Relaxed point defects in GeAl2Se4 (R-3m)

Each is one defect in a periodic cell, named by the atoms that it adds and removes. Nearby atoms may have rearranged, and its site needn't be the most stable one. Unless it was free, the lattice is the bulk crystal's, which may come from another functional.

Al in place of one Se atom (Al15Ge7Se27, charge -1), relaxed in r2SCAN+rVV10:
49
Lattice="-9.6946 -3.3583 0 -7.7557 6.7166 0 -1.9389 -1.1194 -13.2359" pbc="T T T"
Ge -7.804 2.355 -13.173
Ge -5.523 -1.348 -12.678
Ge -9.738 -1.051 -12.68
Se -15.49 0.055 -11.681
Se -9.787 3.369 -11.717
Se -9.581 -3.335 -11.56
Se -3.905 0.156 -11.577
Se -7.707 0.046 -11.526
Se -13.483 3.193 -11.536
Se -11.711 -0.256 -11.36
Al -15.458 0.002 -9.403
Al -9.604 3.357 -9.431
Al -9.528 -3.313 -9.259
Al -3.767 0.039 -9.263
Al -7.689 0.023 -9.221
Al -13.498 3.335 -9.235
Al -11.526 -0.074 -9.119
Se -5.716 -1.121 -8.26
Se -7.703 2.287 -8.283
Se -9.583 5.595 -8.324
Se -13.599 -1.118 -8.185
Se -15.424 2.187 -8.224
Se -11.514 2.256 -8.248
Se -9.533 -1.138 -8.102
Se -11.674 -0.047 -5.094
Se -3.94 0.005 -5.058
Se -9.699 3.413 -5.098
Se -9.717 -3.379 -4.985
Se -7.771 0.025 -4.975
Se -13.663 3.408 -5.037
Se -5.838 3.41 -4.986
Al -11.659 2.25 -4.223
Al -9.732 -1.128 -4.002
Al -3.92 2.223 -3.992
Al -7.819 2.291 -3.979
Al -5.838 -1.104 -3.884
Al -15.543 2.255 -3.898
Al -9.787 5.634 -3.848
Se -11.805 2.223 -1.913
Se -9.657 -1.065 -1.698
Se -3.902 2.119 -1.699
Se -7.775 2.285 -1.693
Se -5.694 -1.038 -1.614
Se -15.645 2.318 -1.58
Al -9.897 5.506 -1.337
Ge -11.677 0.042 -0.626
Ge -9.857 3.116 -0.41
Ge -0.274 0.103 -0.056
Ge -13.659 3.48 -0.116

Al in place of one Se atom (Al15Ge7Se27, charge +2, atomic moments summing to 0.5 μB), relaxed in r2SCAN+rVV10:
49
Lattice="-9.6946 -3.3583 0 -7.7557 6.7166 0 -1.9389 -1.1194 -13.2359" pbc="T T T"
Ge -9.887 5.399 -13.117
Ge -5.646 -1.245 -12.352
Se -9.83 -3.378 -11.764
Se -11.526 0.106 -11.828
Se -15.438 0.037 -11.733
Se -9.543 3.242 -11.677
Se -7.691 -0.079 -11.588
Se -3.804 0.03 -11.455
Se -13.551 3.255 -11.437
Al -11.59 0.015 -9.483
Al -9.672 -3.362 -9.439
Al -15.491 0.029 -9.418
Al -7.724 0.001 -9.257
Al -9.654 3.36 -9.338
Al -3.837 0.001 -9.114
Al -13.537 3.354 -9.105
Se -9.71 -1.139 -8.379
Se -13.53 -1.03 -8.347
Se -15.553 2.23 -8.292
Se -11.549 2.191 -8.29
Se -7.705 2.254 -8.317
Se -9.615 5.57 -8.276
Se -5.812 -1.111 -8.171
Se -3.895 0.014 -5.213
Se -11.598 0 -5
Se -7.794 0.03 -4.957
Se -13.597 3.298 -4.961
Se -9.725 -3.392 -4.859
Se -9.72 3.4 -4.898
Se -5.839 3.375 -4.934
Al -5.789 -1.105 -4.111
Al -3.872 2.188 -4.098
Al -9.7 -1.129 -3.915
Al -15.528 2.225 -3.865
Al -11.636 2.206 -3.929
Al -7.788 2.259 -3.907
Al -9.819 5.647 -3.814
Se -5.566 -1.112 -1.791
Se -3.682 1.997 -1.773
Se -9.61 -1.217 -1.594
Al -3.158 -0.464 -1.552
Se -11.617 2.244 -1.596
Se -7.806 2.333 -1.579
Se -15.54 2.191 -1.521
Ge -11.527 0.049 -0.21
Ge -7.721 -0.005 -0.154
Ge -13.638 3.348 -0.07
Ge -5.663 3.253 -0.119
Ge -9.649 3.6 -0.014

Ge in place of one Se atom (Al14Ge8Se27, charge -2), relaxed in r2SCAN+rVV10:
49
Lattice="-9.6946 -3.3583 0 -7.7557 6.7166 0 -1.9389 -1.1194 -13.2359" pbc="T T T"
Ge -13.555 -1.137 -13.228
Ge -15.529 2.237 -13.229
Ge -7.774 2.265 -13.203
Ge -9.701 5.585 -13.065
Se -15.498 0.015 -11.666
Se -11.624 0.035 -11.691
Se -7.734 0.003 -11.717
Se -13.561 3.383 -11.688
Se -9.675 -3.332 -11.648
Se -3.891 0.03 -11.63
Se -9.689 3.346 -11.61
Al -11.635 0.034 -9.363
Al -7.736 0.024 -9.397
Al -13.549 3.374 -9.362
Al -9.883 -3.431 -9.276
Al -3.678 -0.088 -9.262
Al -15.496 0.042 -9.342
Al -9.66 3.605 -9.24
Se -13.576 -1.079 -8.368
Se -9.678 -1.058 -8.395
Se -5.846 -1.116 -8.377
Se -11.639 2.236 -8.358
Se -7.712 2.224 -8.367
Se -15.49 2.282 -8.373
Ge -9.684 5.635 -7.907
Se -9.676 -3.358 -4.954
Se -7.78 -0.021 -4.952
Se -3.932 -0.006 -4.961
Se -9.711 3.296 -4.955
Se -5.842 3.355 -4.954
Se -11.658 -0.031 -4.945
Se -13.579 3.339 -4.941
Al -9.717 5.574 -3.969
Al -9.717 -1.14 -3.88
Al -5.848 -1.137 -3.893
Al -15.525 2.229 -3.875
Al -11.65 2.203 -3.886
Al -7.776 2.213 -3.896
Al -3.92 2.215 -3.898
Se -9.678 5.592 -1.676
Se -9.709 -1.16 -1.597
Se -5.815 -1.134 -1.607
Se -15.529 2.243 -1.594
Se -11.635 2.223 -1.6
Se -7.752 2.216 -1.611
Se -3.898 2.25 -1.613
Ge -7.768 -0.03 -0.011
Ge -3.833 0.011 -0.032
Ge -9.68 3.391 -0.025

Ge in place of one Al atom (Al13Ge8Se28, charge +1), loosely relaxed in r2SCAN+rVV10:
49
Lattice="-9.6946 -3.3583 0 -7.7557 6.7166 0 -1.9389 -1.1194 -13.2359" pbc="T T T"
Ge -5.758 -1.139 -13.2
Ge -11.642 2.331 -13.09
Ge -9.736 5.516 -13.073
Se -9.757 -3.368 -11.716
Se -7.692 -0.079 -11.686
Se -15.48 0.013 -11.7
Se -11.565 0.09 -11.734
Se -3.841 0.039 -11.629
Se -9.617 3.313 -11.589
Se -13.608 3.352 -11.622
Al -9.678 -3.37 -9.39
Al -15.479 0.012 -9.396
Al -11.6 0.039 -9.404
Al -7.699 0.001 -9.38
Al -3.846 0 -9.317
Al -13.534 3.367 -9.314
Al -9.67 3.366 -9.278
Se -13.532 -1.086 -8.358
Se -9.675 -1.114 -8.388
Se -5.79 -1.118 -8.284
Se -15.506 2.237 -8.335
Se -11.616 2.23 -8.28
Se -7.701 2.227 -8.323
Se -9.662 5.61 -8.281
Se -4.073 0.103 -5.077
Se -9.637 -3.302 -4.989
Se -9.739 3.253 -5.011
Se -11.689 -0.021 -4.864
Se -7.845 0.01 -4.89
Se -13.585 3.34 -4.892
Se -5.894 3.412 -4.877
Al -9.746 -1.145 -3.854
Al -5.875 -1.101 -3.941
Al -11.648 2.222 -3.863
Al -7.827 2.248 -3.87
Al -3.984 2.233 -3.894
Ge -9.787 5.622 -3.898
Al -15.554 2.281 -3.843
Se -5.747 -1.117 -1.63
Se -3.84 2.18 -1.585
Se -7.841 2.266 -1.55
Se -9.676 -1.257 -1.533
Se -15.562 2.216 -1.516
Se -11.587 2.274 -1.536
Se -9.6 5.555 -1.52
Ge -7.724 -0.015 -0.19
Ge -13.614 3.341 -0.064
Ge -11.587 0.045 -0.037
Ge -5.744 3.267 -0.014

Al in place of one Ge atom (Al33Ge15Se64, charge +1), relaxed in r2SCAN+rVV10:
112
Lattice="-15.5114 0 0 -7.7557 -13.4333 0 -7.7557 4.4778 13.2359" pbc="T T T"
Ge -9.712 -10.029 0.007
Ge -11.633 -6.717 -0.001
Ge -7.754 -6.699 0.006
Ge -9.679 -3.37 0.015
Ge -5.833 -3.369 0.007
Ge -1.967 -3.398 0.003
Ge -11.579 -0.006 0.002
Se -21.417 -12.378 1.443
Se -9.602 -12.372 1.443
Se -15.512 -2.126 1.442
Se -17.443 -12.3 1.586
Se -13.577 -12.296 1.584
Se -19.366 -8.967 1.587
Se -15.508 -8.961 1.591
Se -11.651 -8.966 1.586
Se -7.748 -8.956 1.572
Se -17.435 -5.614 1.587
Se -13.584 -5.618 1.586
Se -9.698 -5.61 1.596
Se -5.806 -5.608 1.595
Se -11.631 -2.25 1.569
Se -7.754 -2.235 1.596
Se -3.883 -2.242 1.569
Al -15.514 -2.201 3.775
Al -17.431 1.125 3.774
Al -13.593 1.125 3.774
Al -23.27 -8.936 3.865
Al -19.377 -8.939 3.885
Al -15.513 -8.941 3.891
Al -11.649 -8.938 3.884
Al -21.327 -5.582 3.894
Al -17.447 -5.597 3.885
Al -13.581 -5.596 3.882
Al -9.7 -5.582 3.894
Al -19.392 -2.226 3.862
Al -11.633 -2.225 3.863
Al -7.758 -2.22 3.894
Al -9.689 1.147 3.884
Al -5.826 1.146 3.881
Se -15.512 0.018 4.838
Se -21.329 -10.094 4.865
Se -17.449 -10.056 4.943
Se -13.576 -10.057 4.941
Se -9.699 -10.095 4.866
Se -19.388 -6.702 4.939
Se -15.514 -6.703 4.943
Se -11.641 -6.701 4.937
Se -7.758 -6.708 4.929
Se -17.419 -3.326 4.864
Se -13.609 -3.325 4.863
Se -9.707 -3.333 4.931
Se -5.808 -3.333 4.929
Se -11.667 0.038 4.865
Se -7.757 0.024 4.936
Se -3.847 0.038 4.862
Se -23.265 -8.985 8.296
Se -25.213 -5.625 8.301
Se -21.316 -5.625 8.3
Se -23.265 -2.251 8.3
Se -19.382 -2.259 8.294
Se -15.508 -2.258 8.288
Se -11.635 -2.258 8.292
Se -17.448 1.096 8.29
Se -13.57 1.095 8.288
Se -27.178 -8.998 8.368
Se -19.352 -8.999 8.364
Se -15.51 -8.979 8.385
Se -17.412 -5.637 8.367
Se -13.604 -5.637 8.365
Se -21.326 1.135 8.36
Se -9.691 1.136 8.363
Al -25.198 -10.106 9.348
Al -21.332 -10.106 9.346
Al -23.265 -6.74 9.337
Al -21.324 -3.377 9.337
Al -17.441 -3.366 9.347
Al -13.575 -3.365 9.345
Al -9.695 -3.377 9.337
Al -19.376 -0.021 9.345
Al -15.509 -0.019 9.338
Al -11.641 -0.02 9.346
Al -19.39 -6.735 9.365
Al -11.628 -6.734 9.367
Al -7.753 -0.024 9.365
Al -17.426 -10.084 9.456
Al -13.594 -10.085 9.455
Al -15.508 -6.763 9.455
Se -23.268 -6.723 11.635
Se -25.217 -3.349 11.635
Se -21.322 -3.346 11.635
Se -17.438 -3.339 11.643
Se -13.588 -3.346 11.643
Se -19.371 0.009 11.643
Se -15.515 0.004 11.637
Se -11.656 0.008 11.644
Se -17.445 3.34 11.646
Se -13.577 3.343 11.644
Se -27.14 -6.714 11.66
Se -19.39 -6.706 11.659
Se -23.275 0 11.658
Se -15.51 -6.834 11.788
Se -21.422 3.418 11.788
Se -9.603 3.421 11.788
Ge -19.441 -8.948 13.229
Ge -29.055 -5.56 13.231
Ge -25.189 -5.588 13.223
Ge -21.342 -5.586 13.216
Ge -23.268 -2.257 13.225
Ge -11.634 -2.241 13.234
Ge -21.31 1.074 13.219
Ge -15.51 4.477 13.233
Al -7.756 4.477 13.234
